Relaxed structures: amorphous Ga0.6Zr0.4O1.03N0.44 on GaN

The learned potential PET-MAD made the insulator by melting and quenching. DFT then relaxed each cell, the stacks only partly.

A periodic stack with two interfaces, and hydrogen caps where the channel is cut (Ga150H18N144O58Zr20), relaxed in r2SCAN:
390
Lattice="9.5674 5.5237 0 -9.5674 5.5237 0 0 0 47.7883" pbc="T T T"
Ga 0.018 0.031 0.03
Ga -1.594 8.272 0.071
Ga 1.599 8.29 0.056
Ga 6.346 5.554 0.192
Ga -3.268 5.523 0.27
N -3.134 1.92 0.444
N -4.832 4.503 0.492
N 1.647 4.649 0.534
N 0.008 1.892 0.594
N 7.963 4.627 0.648
N -0.012 7.291 0.567
N 3.187 1.851 0.659
N -7.976 4.629 0.653
N -1.661 4.66 0.75
N 4.776 4.656 0.706
N -3.215 7.375 0.662
N 3.122 7.398 0.784
Ga -3.186 1.877 2.537
Ga -4.821 4.57 2.536
Ga 1.616 4.615 2.524
Ga 3.183 1.839 2.571
Ga 0.008 1.852 2.563
Ga -7.964 4.606 2.578
Ga 4.766 4.607 2.621
Ga 7.978 4.61 2.617
Ga 0.012 7.345 2.561
Ga -3.199 7.378 2.622
Ga 3.183 7.365 2.636
Ga -1.592 4.608 2.663
N 0 0 3.237
N -4.784 2.762 3.237
N -1.595 2.762 3.237
N 1.595 2.762 3.237
N 4.784 2.762 3.237
N -6.378 5.524 3.237
N -3.189 5.524 3.237
N 0 5.524 3.237
N 3.189 5.524 3.237
N 6.378 5.524 3.237
N -1.595 8.286 3.237
N 1.595 8.286 3.237
Ga 0 0 5.194
Ga -4.784 2.762 5.194
Ga -1.595 2.762 5.194
Ga 1.595 2.762 5.194
Ga 4.784 2.762 5.194
Ga -6.378 5.524 5.194
Ga -3.189 5.524 5.194
Ga 0 5.524 5.194
Ga 3.189 5.524 5.194
Ga 6.378 5.524 5.194
Ga -1.595 8.286 5.194
Ga 1.595 8.286 5.194
N -3.189 1.841 5.834
N 0 1.841 5.834
N 3.189 1.841 5.834
N -7.973 4.603 5.834
N -4.784 4.603 5.834
N -1.595 4.603 5.834
N 1.595 4.603 5.834
N 4.784 4.603 5.834
N 7.973 4.603 5.834
N -3.189 7.365 5.834
N 0 7.365 5.834
N 3.189 7.365 5.834
Ga -3.189 1.841 7.791
Ga 0 1.841 7.791
Ga 3.189 1.841 7.791
Ga -7.973 4.603 7.791
Ga -4.784 4.603 7.791
Ga -1.595 4.603 7.791
Ga 1.595 4.603 7.791
Ga 4.784 4.603 7.791
Ga 7.973 4.603 7.791
Ga -3.189 7.365 7.791
Ga 0 7.365 7.791
Ga 3.189 7.365 7.791
N 0 0 8.432
N -4.784 2.762 8.432
N -1.595 2.762 8.432
N 1.595 2.762 8.432
N 4.784 2.762 8.432
N -6.378 5.524 8.432
N -3.189 5.524 8.432
N 0 5.524 8.432
N 3.189 5.524 8.432
N 6.378 5.524 8.432
N -1.595 8.286 8.432
N 1.595 8.286 8.432
Ga 0 0 10.389
Ga -4.784 2.762 10.389
Ga -1.595 2.762 10.389
Ga 1.595 2.762 10.389
Ga 4.784 2.762 10.389
Ga -6.378 5.524 10.389
Ga -3.189 5.524 10.389
Ga 0 5.524 10.389
Ga 3.189 5.524 10.389
Ga 6.378 5.524 10.389
Ga -1.595 8.286 10.389
Ga 1.595 8.286 10.389
N -3.189 1.841 11.029
N 0 1.841 11.029
N 3.189 1.841 11.029
N -7.973 4.603 11.029
N -4.784 4.603 11.029
N -1.595 4.603 11.029
N 1.595 4.603 11.029
N 4.784 4.603 11.029
N 7.973 4.603 11.029
N -3.189 7.365 11.029
N 0 7.365 11.029
N 3.189 7.365 11.029
H -3.189 1.841 12.049
H 0 1.841 12.049
H 3.189 1.841 12.049
H -7.973 4.603 12.049
H -1.595 4.603 12.049
H 4.784 4.603 12.049
H -3.189 7.365 12.049
H 0 7.365 12.049
H 3.189 7.365 12.049
H -3.189 1.841 16.009
H 0 1.841 16.009
H 3.189 1.841 16.009
H -7.973 4.603 16.009
H -1.595 4.603 16.009
H 4.784 4.603 16.009
H -3.189 7.365 16.009
H 0 7.365 16.009
H 3.189 7.365 16.009
N -3.189 1.841 17.029
N 0 1.841 17.029
N 3.189 1.841 17.029
N -7.973 4.603 17.029
N -4.784 4.603 17.029
N -1.595 4.603 17.029
N 1.595 4.603 17.029
N 4.784 4.603 17.029
N 7.973 4.603 17.029
N -3.189 7.365 17.029
N 0 7.365 17.029
N 3.189 7.365 17.029
Ga 0 0 17.669
Ga -4.784 2.762 17.669
Ga -1.595 2.762 17.669
Ga 1.595 2.762 17.669
Ga 4.784 2.762 17.669
Ga -6.378 5.524 17.669
Ga -3.189 5.524 17.669
Ga 0 5.524 17.669
Ga 3.189 5.524 17.669
Ga 6.378 5.524 17.669
Ga -1.595 8.286 17.669
Ga 1.595 8.286 17.669
N 0 0 19.626
N -4.784 2.762 19.626
N -1.595 2.762 19.626
N 1.595 2.762 19.626
N 4.784 2.762 19.626
N -6.378 5.524 19.626
N -3.189 5.524 19.626
N 0 5.524 19.626
N 3.189 5.524 19.626
N 6.378 5.524 19.626
N -1.595 8.286 19.626
N 1.595 8.286 19.626
Ga -3.189 1.841 20.266
Ga 0 1.841 20.266
Ga 3.189 1.841 20.266
Ga -7.973 4.603 20.266
Ga -4.784 4.603 20.266
Ga -1.595 4.603 20.266
Ga 1.595 4.603 20.266
Ga 4.784 4.603 20.266
Ga 7.973 4.603 20.266
Ga -3.189 7.365 20.266
Ga 0 7.365 20.266
Ga 3.189 7.365 20.266
N -3.189 1.841 22.223
N 0 1.841 22.223
N 3.189 1.841 22.223
N -7.973 4.603 22.223
N -4.784 4.603 22.223
N -1.595 4.603 22.223
N 1.595 4.603 22.223
N 4.784 4.603 22.223
N 7.973 4.603 22.223
N -3.189 7.365 22.223
N 0 7.365 22.223
N 3.189 7.365 22.223
Ga 0 0 22.863
Ga -4.784 2.762 22.863
Ga -1.595 2.762 22.863
Ga 1.595 2.762 22.863
Ga 4.784 2.762 22.863
Ga -6.378 5.524 22.863
Ga -3.189 5.524 22.863
Ga 0 5.524 22.863
Ga 3.189 5.524 22.863
Ga 6.378 5.524 22.863
Ga -1.595 8.286 22.863
Ga 1.595 8.286 22.863
N 0 0 24.82
N -4.784 2.762 24.82
N -1.595 2.762 24.82
N 1.595 2.762 24.82
N 4.784 2.762 24.82
N -6.378 5.524 24.82
N -3.189 5.524 24.82
N 0 5.524 24.82
N 3.189 5.524 24.82
N 6.378 5.524 24.82
N -1.595 8.286 24.82
N 1.595 8.286 24.82
Ga -1.587 4.596 25.449
Ga 0.01 1.832 25.487
Ga -3.187 1.851 25.451
Ga -7.975 4.604 25.482
Ga -4.79 4.612 25.456
Ga 1.596 4.59 25.461
Ga 4.785 4.591 25.478
Ga -6.375 7.365 25.49
Ga -3.189 7.37 25.471
Ga 0 7.368 25.487
Ga 3.182 7.369 25.451
Ga -1.588 10.123 25.465
N 0.032 1.81 27.436
N -3.186 1.883 27.411
N -4.789 4.628 27.408
N -1.553 4.567 27.393
N 1.607 4.558 27.414
N 4.792 4.57 27.441
N -3.172 7.344 27.41
N 3.184 7.367 27.386
N -1.598 10.104 27.398
N 1.602 10.115 27.421
N -6.362 7.346 27.455
N 0.003 7.351 27.479
Ga -1.56 2.742 28.047
Ga -4.802 2.805 27.989
Ga -3.157 5.49 27.994
Ga 0.015 5.488 28.028
Ga 3.185 5.506 27.982
Ga 6.4 5.548 27.981
Ga 1.627 2.715 28.116
Ga -6.394 5.514 28.094
Ga -1.608 8.276 28.075
Ga 1.612 8.301 28.111
Ga -4.769 8.222 28.166
Ga 0.014 11.009 28.153
O -2.888 5.35 29.786
O 3.164 5.736 29.845
O -1.318 2.638 29.923
O 0.265 5.315 29.915
N 6.35 5.715 29.912
O 4.584 8.348 29.875
O 1.698 2.709 30.021
O -6.437 5.473 29.962
O -1.757 8.32 30.019
N -0.143 10.882 29.999
N -4.609 8.086 30.072
N 1.596 8.303 30.052
Ga 4.756 6.591 30.421
Ga 6.218 3.909 30.466
Ga 0.15 3.575 30.639
Ga 1.579 6.467 30.634
Ga -1.508 0.876 30.686
Ga -6.375 3.805 30.795
Ga 0.042 9.232 30.816
Zr -3.002 6.649 31.135
Zr -6.282 7.238 31.356
O -4.707 6.133 31.975
O 4.453 6.438 32.177
O 6.331 3.903 32.299
O -0.149 3.45 32.426
O 1.493 6.494 32.443
O -1.506 6.174 32.476
O 8.142 6.313 32.542
O 3.433 3.22 32.668
N -6.223 3.708 32.717
N -0.053 8.993 32.688
O -7.781 6.318 32.814
Ga 2.966 7.391 33.215
Zr 4.544 4.735 33.258
Ga -1.306 4.559 33.507
Ga -0.162 7.179 33.593
Zr 0.125 1.753 33.712
Zr -1.688 9.983 33.693
Ga -4.803 4.618 33.855
Zr 1.585 9.959 33.923
O -3.029 4.068 33.964
O 3.525 6.065 34.418
O 6.036 4.854 34.609
N -4.814 6.343 34.635
O -0.138 10.954 34.638
O -0.161 5.475 34.714
O 1.642 7.98 34.669
N -1.644 8.055 34.813
O -1.027 2.99 34.892
Ga -3.433 7.474 35.065
O 1.419 2.39 35.27
O -5.026 3.494 35.502
O -7.107 5.194 35.66
Zr -6.29 7.154 35.803
Zr -2.964 3.119 36.039
Zr 0.328 4.007 36.213
Zr 2.593 6.558 36.174
N 4.943 2.963 36.296
O 2.127 4.732 36.427
Ga 5.582 4.756 36.423
O 6.902 6.785 36.41
Zr -1.055 8.024 36.917
O 7.366 4.271 37.098
O 4.433 5.977 37.148
O 0.709 7.096 37.147
Zr -6.032 4.304 37.278
N -1.362 3.786 37.483
O -2.451 6.808 37.522
O -5.605 6.302 37.626
O 3.034 7.839 37.705
Ga 7.582 5.91 37.9
Ga -4.211 7.541 37.934
N -4.135 3.543 37.98
O 1.215 3.367 38.501
O 1.872 9.896 38.64
Ga 4.791 7.335 38.675
Ga -0.445 2.764 38.923
Ga -2.643 4.162 38.901
N -0.546 0.885 38.981
O -0.5 8.509 39.014
Zr 1.541 7.708 39.172
N 6.143 6.084 39.294
N -3.722 8.286 39.538
Ga 1.839 4.38 39.881
Ga 5.343 4.495 39.947
O 0.975 5.988 39.872
O -2.366 5.509 40.15
Zr -1.955 7.435 40.05
O 3.617 8.011 40.115
Zr 0.65 10.562 40.126
O 3.572 4.854 40.254
N -1.853 2.999 40.397
Ga 7.548 6.656 40.459
O 1.232 8.667 41.07
N -7.412 5.638 41.343
O 8.309 5.238 41.369
O 1.877 3.48 41.529
Zr -6.175 3.866 41.616
Ga -2.476 4.252 41.718
O 5.572 4.342 41.84
N -1.486 7.844 42.011
N -4.326 4.655 42.089
Ga 2.061 1.725 42.292
Zr 3.594 4.405 42.417
Ga -2.268 9.558 42.379
Ga 0.361 8.104 42.625
O 3.699 6.331 42.833
O -1.225 4.526 43.086
Ga -4.483 6.241 43.112
N -5.862 7.591 43.251
O 0.649 2.093 43.49
O 2.787 8.798 43.51
Ga -1.351 6.357 43.595
O 0.171 9.711 43.633
N 0.51 6.706 43.903
O 2.334 4.637 44.147
O 6.922 4.352 44.169
N -3.069 6.611 44.258
Zr 0.502 3.789 44.361
Zr 2.632 6.764 44.437
Zr -7.707 4.503 44.901
Ga -1.037 9.834 45.019
Ga -3.334 8.244 45.076
Ga 3.322 2.063 45.168
N -6.415 5.756 45.775
O 1.703 2.78 45.879
N 4.687 3.078 45.97
O -1.662 8.419 46.05
O 1.774 8.414 46.009
O 0.069 10.901 45.985
N 4.03 6.664 46.15
O -0.59 4.104 46.262
Ga 4.62 8.025 47.511
Ga -6.385 5.567 47.643
Ga 3.283 5.657 47.644
Ga 1.64 2.786 47.698
Ga -1.467 2.94 47.695
Ga -0.051 5.386 47.725
Ga 4.747 2.821 47.774

A periodic stack with two interfaces, and hydrogen caps where the channel is cut (Ga150H18N144O58Zr20), relaxed in r2SCAN:
390
Lattice="9.5674 5.5237 0 -9.5674 5.5237 0 0 0 46.9317" pbc="T T T"
Ga -0.011 0.08 0.039
Ga -4.736 2.864 0.032
Ga -6.393 5.595 0.001
Ga 4.778 2.818 0.099
Ga -3.188 5.594 0.059
N 0.008 1.922 0.636
N -1.582 4.648 0.603
N 4.788 4.674 0.642
N 7.964 4.678 0.632
N -0.021 7.407 0.636
N 3.188 7.464 0.574
N -3.169 1.907 0.658
N 3.181 1.892 0.66
N -7.988 4.683 0.658
N -4.796 4.689 0.651
N 1.638 4.686 0.652
N -3.182 7.428 0.661
Ga -3.181 1.849 2.594
Ga 3.183 1.845 2.603
Ga -0.001 1.855 2.586
Ga -7.975 4.612 2.6
Ga -4.789 4.614 2.604
Ga -1.588 4.603 2.577
Ga 1.604 4.614 2.588
Ga 4.783 4.619 2.595
Ga 7.969 4.612 2.586
Ga -3.184 7.375 2.607
Ga -0.004 7.369 2.584
Ga 3.186 7.375 2.561
N 0 0 3.237
N -4.784 2.762 3.237
N -1.595 2.762 3.237
N 1.595 2.762 3.237
N 4.784 2.762 3.237
N -6.378 5.524 3.237
N -3.189 5.524 3.237
N 0 5.524 3.237
N 3.189 5.524 3.237
N 6.378 5.524 3.237
N -1.595 8.286 3.237
N 1.595 8.286 3.237
Ga 0 0 5.194
Ga -4.784 2.762 5.194
Ga -1.595 2.762 5.194
Ga 1.595 2.762 5.194
Ga 4.784 2.762 5.194
Ga -6.378 5.524 5.194
Ga -3.189 5.524 5.194
Ga 0 5.524 5.194
Ga 3.189 5.524 5.194
Ga 6.378 5.524 5.194
Ga -1.595 8.286 5.194
Ga 1.595 8.286 5.194
N -3.189 1.841 5.835
N 0 1.841 5.835
N 3.189 1.841 5.835
N -7.973 4.603 5.835
N -4.784 4.603 5.835
N -1.595 4.603 5.835
N 1.595 4.603 5.835
N 4.784 4.603 5.835
N 7.973 4.603 5.835
N -3.189 7.365 5.835
N 0 7.365 5.835
N 3.189 7.365 5.835
Ga -3.189 1.841 7.792
Ga 0 1.841 7.792
Ga 3.189 1.841 7.792
Ga -7.973 4.603 7.792
Ga -4.784 4.603 7.792
Ga -1.595 4.603 7.792
Ga 1.595 4.603 7.792
Ga 4.784 4.603 7.792
Ga 7.973 4.603 7.792
Ga -3.189 7.365 7.792
Ga 0 7.365 7.792
Ga 3.189 7.365 7.792
N 0 0 8.432
N -4.784 2.762 8.432
N -1.595 2.762 8.432
N 1.595 2.762 8.432
N 4.784 2.762 8.432
N -6.378 5.524 8.432
N -3.189 5.524 8.432
N 0 5.524 8.432
N 3.189 5.524 8.432
N 6.378 5.524 8.432
N -1.595 8.286 8.432
N 1.595 8.286 8.432
Ga 0 0 10.389
Ga -4.784 2.762 10.389
Ga -1.595 2.762 10.389
Ga 1.595 2.762 10.389
Ga 4.784 2.762 10.389
Ga -6.378 5.524 10.389
Ga -3.189 5.524 10.389
Ga 0 5.524 10.389
Ga 3.189 5.524 10.389
Ga 6.378 5.524 10.389
Ga -1.595 8.286 10.389
Ga 1.595 8.286 10.389
N -3.189 1.841 11.029
N 0 1.841 11.029
N 3.189 1.841 11.029
N -7.973 4.603 11.029
N -4.784 4.603 11.029
N -1.595 4.603 11.029
N 1.595 4.603 11.029
N 4.784 4.603 11.029
N 7.973 4.603 11.029
N -3.189 7.365 11.029
N 0 7.365 11.029
N 3.189 7.365 11.029
H -3.189 1.841 12.049
H 0 1.841 12.049
H 3.189 1.841 12.049
H -7.973 4.603 12.049
H -1.595 4.603 12.049
H 4.784 4.603 12.049
H -3.189 7.365 12.049
H 0 7.365 12.049
H 3.189 7.365 12.049
H -3.189 1.841 16.009
H 0 1.841 16.009
H 3.189 1.841 16.009
H -7.973 4.603 16.009
H -1.595 4.603 16.009
H 4.784 4.603 16.009
H -3.189 7.365 16.009
H 0 7.365 16.009
H 3.189 7.365 16.009
N -3.189 1.841 17.029
N 0 1.841 17.029
N 3.189 1.841 17.029
N -7.973 4.603 17.029
N -4.784 4.603 17.029
N -1.595 4.603 17.029
N 1.595 4.603 17.029
N 4.784 4.603 17.029
N 7.973 4.603 17.029
N -3.189 7.365 17.029
N 0 7.365 17.029
N 3.189 7.365 17.029
Ga 0 0 17.669
Ga -4.784 2.762 17.669
Ga -1.595 2.762 17.669
Ga 1.595 2.762 17.669
Ga 4.784 2.762 17.669
Ga -6.378 5.524 17.669
Ga -3.189 5.524 17.669
Ga 0 5.524 17.669
Ga 3.189 5.524 17.669
Ga 6.378 5.524 17.669
Ga -1.595 8.286 17.669
Ga 1.595 8.286 17.669
N 0 0 19.626
N -4.784 2.762 19.626
N -1.595 2.762 19.626
N 1.595 2.762 19.626
N 4.784 2.762 19.626
N -6.378 5.524 19.626
N -3.189 5.524 19.626
N 0 5.524 19.626
N 3.189 5.524 19.626
N 6.378 5.524 19.626
N -1.595 8.286 19.626
N 1.595 8.286 19.626
Ga -3.189 1.841 20.266
Ga 0 1.841 20.266
Ga 3.189 1.841 20.266
Ga -7.973 4.603 20.266
Ga -4.784 4.603 20.266
Ga -1.595 4.603 20.266
Ga 1.595 4.603 20.266
Ga 4.784 4.603 20.266
Ga 7.973 4.603 20.266
Ga -3.189 7.365 20.266
Ga 0 7.365 20.266
Ga 3.189 7.365 20.266
N -3.189 1.841 22.223
N 0 1.841 22.223
N 3.189 1.841 22.223
N -7.973 4.603 22.223
N -4.784 4.603 22.223
N -1.595 4.603 22.223
N 1.595 4.603 22.223
N 4.784 4.603 22.223
N 7.973 4.603 22.223
N -3.189 7.365 22.223
N 0 7.365 22.223
N 3.189 7.365 22.223
Ga 0 0 22.863
Ga -4.784 2.762 22.863
Ga -1.595 2.762 22.863
Ga 1.595 2.762 22.863
Ga 4.784 2.762 22.863
Ga -6.378 5.524 22.863
Ga -3.189 5.524 22.863
Ga 0 5.524 22.863
Ga 3.189 5.524 22.863
Ga 6.378 5.524 22.863
Ga -1.595 8.286 22.863
Ga 1.595 8.286 22.863
N 0 0 24.82
N -4.784 2.762 24.82
N -1.595 2.762 24.82
N 1.595 2.762 24.82
N 4.784 2.762 24.82
N -6.378 5.524 24.82
N -3.189 5.524 24.82
N 0 5.524 24.82
N 3.189 5.524 24.82
N 6.378 5.524 24.82
N -1.595 8.286 24.82
N 1.595 8.286 24.82
Ga 6.389 7.356 25.447
Ga -0.007 1.827 25.48
Ga -4.785 4.605 25.454
Ga -1.593 4.598 25.498
Ga 1.587 4.612 25.463
Ga 4.786 4.595 25.462
Ga -6.374 7.36 25.464
Ga -3.194 7.354 25.475
Ga -0.001 7.354 25.483
Ga 3.181 7.353 25.451
Ga -1.585 10.118 25.481
Ga 1.591 10.119 25.49
N -0.006 1.757 27.426
N -4.818 4.548 27.393
N -1.601 4.55 27.447
N 4.798 4.532 27.414
N 1.578 4.591 27.402
N -6.377 7.317 27.425
N -3.216 7.289 27.422
N -0.004 7.306 27.438
N 3.174 7.276 27.392
N 6.382 7.286 27.373
N -1.563 10.046 27.443
N 1.594 10.049 27.465
Ga 4.776 8.217 27.915
Ga 1.579 2.725 27.973
Ga 3.191 5.437 28.041
Ga 6.409 5.449 28.036
Ga -1.629 2.691 28.113
Ga -3.225 5.424 28.103
Ga -6.397 5.471 28.067
Ga -4.79 8.226 28.061
Ga -1.604 8.188 28.059
Ga 1.605 8.182 28.082
Ga 0.022 10.973 28.136
Ga -0.011 5.482 28.153
O 4.77 8.004 29.74
O 1.547 2.993 29.768
O 3.425 5.3 29.918
O -6.429 5.503 29.94
O -1.828 7.951 29.91
O 1.636 8.073 29.938
N -1.645 2.584 29.997
N -3.428 5.341 30.011
N 6.466 5.349 29.977
O -4.791 8.179 30.019
O 0.024 10.824 30.048
N -0.12 5.468 30.103
Ga 4.872 6.285 30.514
Ga -0.158 3.541 30.581
Ga -1.824 6.132 30.739
Ga 8.037 6.342 30.66
Ga -4.926 6.385 30.695
Ga -3.09 9.102 30.718
Zr 1.614 9.752 31.2
Zr -4.22 3.683 31.313
Zr 2.681 3.752 31.343
Ga 1.057 6.624 31.277
O 0.676 2.931 32.115
O -6.116 3.84 32.067
O 5.184 7.111 32.108
N 2.061 5.391 32.312
N 0.656 8.179 32.42
O -1.476 0.913 32.508
N -2.847 8.944 32.538
N -4.616 5.934 32.562
N -1.632 6.198 32.621
O 3.78 3.003 32.749
O -2.786 3.57 32.712
O -7.921 5.675 32.723
Ga -1.228 8.064 32.935
Ga -4.17 7.78 33.174
Ga -6.197 5.318 33.511
Zr 0.287 1.501 33.552
Zr 6.416 7.223 33.703
Ga 1.625 4.706 34.014
Zr -2.699 5.232 33.997
Ga 1.172 7.714 34.273
N 1.361 2.963 34.692
O 2.645 8.827 34.724
O -0.67 8.198 34.776
O -1.455 1.794 34.869
O -3.485 7.168 34.873
N -3.742 3.322 35.138
O 5.046 6.282 35.115
N 1.396 6.097 35.215
N -6.108 5.936 35.341
O -8.884 5.808 35.352
O -1.376 4.775 35.574
Ga 4.144 7.908 35.591
Ga -4.769 6.953 36.25
Zr 1.676 1.913 36.338
Ga -6.803 4.488 36.317
Zr -2.071 3.002 36.361
O 7.228 4.704 36.499
Ga 0.395 5.338 36.601
Zr -1.522 8.172 36.566
Ga 9.025 5.381 36.713
Ga 5.66 5.659 36.802
N 3.343 8.426 37.291
O -0.357 1.619 37.36
O -3.242 7.3 37.44
N 3.542 2.147 37.493
N -0.025 9.245 37.485
N 1.27 3.854 37.559
O -0.796 6.47 37.606
O 6.205 7.337 37.562
O -7.426 5.374 37.9
O 4.411 5.136 37.959
Ga 3.119 3.922 38.153
Ga -4.669 2.949 38.334
O -1.698 3.965 38.317
O -4.289 4.805 38.379
Zr -2.591 5.843 38.666
Zr 1.431 9.058 38.884
Zr -0.087 2.983 39.056
Zr -6.199 6.427 39.199
O 1.484 7.249 39.779
O 1.519 1.489 40.011
O 3.356 3.263 40.058
O -4.32 6.809 40.115
O 5.221 7.77 40.114
O -6.387 4.458 40.288
O -1.211 1.527 40.359
N 0.582 4.267 40.411
O 0.304 9.856 40.388
O -1.69 6.182 40.519
O 6.107 4.555 40.798
Zr 0.384 6.198 40.969
Zr 6.588 6.427 41.019
Zr 5.048 2.964 41.2
Zr 0.352 0.473 41.324
Zr -5.294 3.364 41.534
Ga 1.912 3.526 41.503
Ga -2.61 5.778 42.056
O -3.967 4.545 42.509
O 1.639 5.315 42.489
O 3.528 3.277 42.601
O -3.344 7.393 42.642
O 0.757 2.341 42.672
O 8.208 5.567 42.698
O 5.852 7.172 42.699
O 0.121 7.578 42.681
O -8.11 5.179 42.994
O -1.444 4.745 43.064
N 3.24 8.052 43.095
Zr -0.382 9.212 43.803
Zr 1.616 6.669 43.949
Ga -0.008 3.768 44.083
Ga -6.951 4.024 44.106
Ga 1.48 1.175 44.217
Ga -2.973 4.039 44.192
Ga 4.719 6.916 44.206
Ga -1.753 1.04 44.256
Ga 3.313 3.764 44.388
Ga -3.263 7.497 44.486
N -1.561 2.847 44.895
N 3.373 5.648 44.904
N 1.668 2.92 45.014
N -1.77 8.476 45.01
N 1.234 8.57 45.034
O -0.13 0.247 45.068
O -4.49 3.046 45.109
O 0.329 5.473 45.077
O -6.634 5.606 45.062
O -3.247 5.699 45.119
O 6.284 5.904 45.067
O 4.758 2.793 45.155
Ga -1.586 2.807 46.86
Ga 1.607 2.853 46.926
Ga 0.032 5.572 46.925
Ga 3.22 5.612 46.86
Ga 6.365 5.592 46.913
Ga -1.595 8.361 46.889
Ga 1.531 8.383 46.911
